Relaxed structures from a DFT study of an adlayer of CO on Ru(10-15)

They can include metastable forms and reference structures, such as a clean host or a free molecule. Learned potentials proposed many of the starting structures, and made any amorphous part.

A slab (C24O24Ru80), relaxed in rev-vdW-DF2 with the first 40 atoms held:
128
Lattice="12.5651 0 0 -1.1695 10.7792 0 0 0 25" pbc="T T F"
Ru 6.883 0.747 6
Ru 6.591 3.442 6
Ru 6.299 6.136 6
Ru 6.006 8.831 6
Ru 0.308 0.034 6.134
Ru 0.016 2.728 6.134
Ru -0.276 5.423 6.134
Ru -0.569 8.118 6.134
Ru 4.544 1.856 6.803
Ru 4.252 4.551 6.803
Ru 3.96 7.246 6.803
Ru 3.667 9.941 6.803
Ru 10.535 1.143 6.937
Ru 10.242 3.838 6.937
Ru 9.95 6.533 6.937
Ru 9.657 9.227 6.937
Ru 2.498 0.271 7.607
Ru 2.205 2.966 7.607
Ru 1.913 5.661 7.607
Ru 1.621 8.355 7.607
Ru 8.196 2.252 7.741
Ru 7.903 4.947 7.741
Ru 7.611 7.642 7.741
Ru 7.318 10.337 7.741
Ru 0.159 1.381 8.411
Ru -0.134 4.075 8.411
Ru -0.426 6.77 8.411
Ru -0.718 9.465 8.411
Ru 6.149 0.667 8.544
Ru 5.857 3.362 8.544
Ru 5.564 6.057 8.544
Ru 5.272 8.752 8.544
Ru 10.385 2.49 9.214
Ru 10.092 5.185 9.214
Ru 9.8 7.88 9.214
Ru 9.508 10.574 9.214
Ru 3.81 1.777 9.348
Ru 3.518 4.471 9.348
Ru 3.225 7.166 9.348
Ru 2.933 9.861 9.348
Ru 8.307 0.901 9.961
Ru 8.015 3.596 9.96
Ru 7.723 6.291 9.961
Ru 7.43 8.986 9.961
Ru 1.799 0.196 10.132
Ru 1.506 2.891 10.132
Ru 1.214 5.585 10.132
Ru 0.922 8.28 10.132
Ru 11.986 1.301 10.907
Ru 5.949 2.008 10.867
Ru 11.693 3.996 10.907
Ru 5.656 4.703 10.867
Ru 11.4 6.69 10.907
Ru 5.364 7.398 10.867
Ru 11.108 9.385 10.907
Ru 5.071 10.092 10.867
Ru 9.666 2.412 11.61
Ru 9.374 5.107 11.61
Ru 9.082 7.801 11.61
Ru 8.79 10.496 11.61
Ru 3.953 0.429 11.807
Ru 3.661 3.124 11.806
Ru 3.369 5.819 11.806
Ru 3.075 8.513 11.807
Ru 7.644 0.829 12.439
Ru 7.351 3.523 12.439
Ru 7.059 6.218 12.44
Ru 6.766 8.913 12.44
Ru 1.498 1.526 12.493
Ru 1.205 4.221 12.493
Ru 0.912 6.916 12.493
Ru 0.619 9.611 12.493
C 10.064 1.092 13.261
C 9.772 3.786 13.261
C 9.48 6.48 13.261
C 9.187 9.177 13.261
C 2.858 0.311 13.532
Ru 11.561 2.618 13.471
C 2.566 3.007 13.53
Ru 11.267 5.312 13.473
C 2.273 5.703 13.531
Ru 10.975 8.007 13.472
C 1.98 8.397 13.532
Ru 10.682 10.702 13.473
Ru 5.543 1.965 13.59
Ru 5.247 4.659 13.583
Ru 4.958 7.354 13.589
Ru 4.665 10.049 13.587
O 9.053 0.981 14.03
O 8.761 3.675 14.03
O 8.468 6.37 14.03
O 8.176 9.066 14.03
C 0.635 1.434 14.406
C 0.343 4.128 14.405
C 0.047 6.824 14.406
C -0.246 9.516 14.408
O 3.104 0.338 14.709
O 2.814 3.034 14.707
O 2.52 5.731 14.708
O 2.227 8.424 14.709
C 6.859 2.1 14.937
C 6.565 4.795 14.929
C 6.275 7.491 14.936
C 5.982 10.185 14.933
C 4.644 1.872 15.343
C 10.993 2.557 15.287
C 4.351 4.568 15.339
C 10.702 5.25 15.29
C 4.06 7.263 15.344
C 10.399 7.945 15.286
C 3.768 9.958 15.342
C 10.115 10.643 15.29
O 0.953 1.469 15.541
O 0.662 4.162 15.541
O 0.366 6.858 15.542
O 0.072 9.551 15.543
O 7.497 2.168 15.891
O 7.204 4.863 15.883
O 6.913 7.558 15.89
O 6.621 10.253 15.887
O 10.642 2.52 16.373
O 10.357 5.215 16.378
O 10.039 7.907 16.369
O 9.768 10.605 16.377
O 4.492 1.858 16.481
O 4.202 4.553 16.477
O 3.91 7.247 16.482
O 3.618 9.942 16.48

A slab (C25O25Ru80), relaxed in rev-vdW-DF2 with the first 40 atoms held:
130
Lattice="12.5651 0 0 -1.1695 10.7792 0 0 0 25" pbc="T T F"
Ru 6.883 0.747 6
Ru 6.591 3.442 6
Ru 6.299 6.136 6
Ru 6.006 8.831 6
Ru 0.308 0.034 6.134
Ru 0.016 2.728 6.134
Ru -0.276 5.423 6.134
Ru -0.569 8.118 6.134
Ru 4.544 1.856 6.803
Ru 4.252 4.551 6.803
Ru 3.96 7.246 6.803
Ru 3.667 9.941 6.803
Ru 10.535 1.143 6.937
Ru 10.242 3.838 6.937
Ru 9.95 6.533 6.937
Ru 9.657 9.227 6.937
Ru 2.498 0.271 7.607
Ru 2.205 2.966 7.607
Ru 1.913 5.661 7.607
Ru 1.621 8.355 7.607
Ru 8.196 2.252 7.741
Ru 7.903 4.947 7.741
Ru 7.611 7.642 7.741
Ru 7.318 10.337 7.741
Ru 0.159 1.381 8.411
Ru -0.134 4.075 8.411
Ru -0.426 6.77 8.411
Ru -0.718 9.465 8.411
Ru 6.149 0.667 8.544
Ru 5.857 3.362 8.544
Ru 5.564 6.057 8.544
Ru 5.272 8.752 8.544
Ru 10.385 2.49 9.214
Ru 10.092 5.185 9.214
Ru 9.8 7.88 9.214
Ru 9.508 10.574 9.214
Ru 3.81 1.777 9.348
Ru 3.518 4.471 9.348
Ru 3.225 7.166 9.348
Ru 2.933 9.861 9.348
Ru 8.311 0.902 9.961
Ru 8.023 3.606 9.966
Ru 7.726 6.289 9.967
Ru 7.438 8.977 9.966
Ru 1.785 0.194 10.134
Ru 1.488 2.887 10.133
Ru 1.189 5.585 10.112
Ru 0.905 8.276 10.131
Ru 11.989 1.304 10.907
Ru 5.97 2.026 10.881
Ru 11.695 4.005 10.916
Ru 5.656 4.713 10.864
Ru 11.414 6.69 10.914
Ru 5.366 7.388 10.864
Ru 11.11 9.375 10.913
Ru 5.096 10.08 10.88
Ru 3.418 5.822 11.544
Ru 9.654 2.428 11.621
Ru 9.364 5.119 11.646
Ru 9.068 7.78 11.64
Ru 8.777 10.479 11.619
Ru 3.687 3.112 11.681
Ru 3.103 8.531 11.674
Ru 3.997 0.434 11.803
Ru 7.652 0.829 12.448
Ru 1.531 1.533 12.483
Ru 7.332 3.562 12.479
Ru 1.292 4.247 12.509
Ru 1.006 6.906 12.514
Ru 6.755 8.873 12.479
Ru 0.66 9.607 12.482
Ru 6.947 6.206 12.575
C 10.105 1.099 13.258
C 9.827 3.809 13.271
C 2.487 5.716 13.319
C 9.501 6.477 13.316
C 9.242 9.162 13.265
Ru 11.607 2.622 13.447
C 2.088 8.386 13.444
Ru 10.721 10.705 13.444
C 2.902 0.321 13.507
C 2.653 3.034 13.451
Ru 11.336 5.324 13.496
Ru 11.031 8.008 13.461
Ru 5.55 2.013 13.604
Ru 4.683 10.014 13.601
O 9.095 0.988 14.025
O 8.813 3.672 14.029
O 8.226 9.076 14.028
O 8.506 6.371 14.099
O 3.357 5.816 14.218
C 0.695 1.461 14.386
C 0.509 4.184 14.392
C 0.272 6.779 14.398
C -0.144 9.491 14.379
O 2.968 3.086 14.615
O 2.425 8.404 14.603
O 3.138 0.351 14.689
Ru 5.585 4.719 14.694
Ru 5.324 7.397 14.701
C 6.883 2.102 14.923
C 6.008 10.171 14.924
C 4.664 1.842 15.343
C 11.056 2.576 15.268
C 10.915 5.271 15.344
C 10.63 7.941 15.316
C 3.776 10.045 15.338
C 10.172 10.631 15.264
O 1.015 1.495 15.521
O 0.849 4.194 15.52
O 0.614 6.833 15.523
O 0.185 9.542 15.511
C 7.159 4.558 15.639
C 6.834 7.85 15.652
O 7.54 2.056 15.87
O 6.644 10.363 15.867
C 4.313 4.243 16.128
C 4.003 7.621 16.148
C 5.606 6.063 16.2
O 10.691 2.522 16.349
O 9.808 10.584 16.346
O 8.016 4.613 16.404
O 10.456 7.927 16.445
O 7.681 7.97 16.42
O 4.505 1.779 16.483
O 10.743 5.242 16.473
O 3.61 10.074 16.478
O 3.587 4.266 17.01
O 3.304 7.469 17.039
O 5.796 6.078 17.361

A slab (C25O25Ru80), relaxed in rev-vdW-DF2 with the first 40 atoms held:
130
Lattice="12.5651 0 0 -1.1695 10.7792 0 0 0 25" pbc="T T F"
Ru 6.883 0.747 6
Ru 6.591 3.442 6
Ru 6.299 6.136 6
Ru 6.006 8.831 6
Ru 0.308 0.034 6.134
Ru 0.016 2.728 6.134
Ru -0.276 5.423 6.134
Ru -0.569 8.118 6.134
Ru 4.544 1.856 6.803
Ru 4.252 4.551 6.803
Ru 3.96 7.246 6.803
Ru 3.667 9.941 6.803
Ru 10.535 1.143 6.937
Ru 10.242 3.838 6.937
Ru 9.95 6.533 6.937
Ru 9.657 9.227 6.937
Ru 2.498 0.271 7.607
Ru 2.205 2.966 7.607
Ru 1.913 5.661 7.607
Ru 1.621 8.355 7.607
Ru 8.196 2.252 7.741
Ru 7.903 4.947 7.741
Ru 7.611 7.642 7.741
Ru 7.318 10.337 7.741
Ru 0.159 1.381 8.411
Ru -0.134 4.075 8.411
Ru -0.426 6.77 8.411
Ru -0.718 9.465 8.411
Ru 6.149 0.667 8.544
Ru 5.857 3.362 8.544
Ru 5.564 6.057 8.544
Ru 5.272 8.752 8.544
Ru 10.385 2.49 9.214
Ru 10.092 5.185 9.214
Ru 9.8 7.88 9.214
Ru 9.508 10.574 9.214
Ru 3.81 1.777 9.348
Ru 3.518 4.471 9.348
Ru 3.225 7.166 9.348
Ru 2.933 9.861 9.348
Ru 8.35 0.92 10.022
Ru 8.068 3.599 9.994
Ru 7.742 6.268 9.993
Ru 7.461 8.972 9.998
Ru 1.772 0.198 10.104
Ru 1.474 2.868 10.062
Ru 1.2 5.583 10.069
Ru 0.893 8.278 10.106
Ru 5.937 1.979 10.847
Ru 5.644 4.701 10.781
Ru 5.386 7.391 10.791
Ru 5.107 10.112 10.812
Ru 11.965 1.311 10.912
Ru 11.649 3.983 10.915
Ru 11.328 6.692 10.901
Ru 11.079 9.364 10.966
Ru 3.359 5.834 11.64
Ru 3.94 0.418 11.683
Ru 3.641 3.126 11.693
Ru 9.074 7.829 11.715
Ru 3.139 8.531 11.702
Ru 8.748 10.469 11.661
Ru 9.713 2.471 11.752
Ru 9.358 5.087 11.775
Ru 1.22 4.253 12.303
Ru 0.98 6.911 12.273
Ru 0.674 9.6 12.305
Ru 1.516 1.553 12.385
Ru 7.605 0.844 12.502
Ru 7.268 3.498 12.458
Ru 6.957 6.211 12.554
Ru 6.707 8.894 12.551
Ru 11.646 5.432 13.243
C 10.189 8.763 13.177
C 2.541 7.326 13.315
C 2.685 9.974 13.344
C 2.508 3.131 13.424
C 9.851 1.722 13.517
Ru 5.035 4.684 13.546
Ru 4.812 7.36 13.58
C 8.007 7.524 13.647
O 9.413 9.773 13.608
Ru 11.216 10.709 13.623
Ru 5.307 1.922 13.715
C 9.656 5.253 13.731
Ru 4.624 10.057 13.697
C 1.005 5.258 14.003
O 1.734 9.741 14.128
C 1.466 0.941 14.239
O 9.061 1.04 14.152
Ru 11.625 2.644 14.192
C 7.82 3.25 14.246
C 6.748 9.575 14.391
C 6.62 5.554 14.477
O 2.889 7.404 14.496
Ru 11.658 8.046 14.521
O 2.748 3.256 14.601
O 9.267 5.28 14.84
O 8.39 7.6 14.763
C 6.459 0.919 14.96
C 5.458 3.38 15.114
C 4.058 5.241 15.136
O 1.487 5.405 15.078
C 11.425 0.902 15.217
C 11.584 5.995 15.151
O 1.973 1.08 15.292
C 4.222 1.482 15.319
O 8.12 3.117 15.346
C 5.421 7.552 15.387
O 7.226 9.699 15.441
C -0.742 9.828 15.438
C 4.025 9.631 15.462
C 0.358 3.054 15.613
O 7.022 5.592 15.576
C 10.611 3.218 15.698
C 0.607 7.781 15.808
O 6.966 0.943 16.014
C 10.415 7.996 15.977
O 10.876 0.543 16.185
O 3.791 5.449 16.233
O 5.66 3.472 16.262
O 11.597 5.592 16.253
O 4.105 1.306 16.446
O 5.659 7.632 16.506
O 3.614 9.459 16.517
O -0.479 10.16 16.528
O 0.793 3.181 16.662
O 1.25 7.796 16.749
O 10.238 3.325 16.773
O 9.863 8.002 16.978
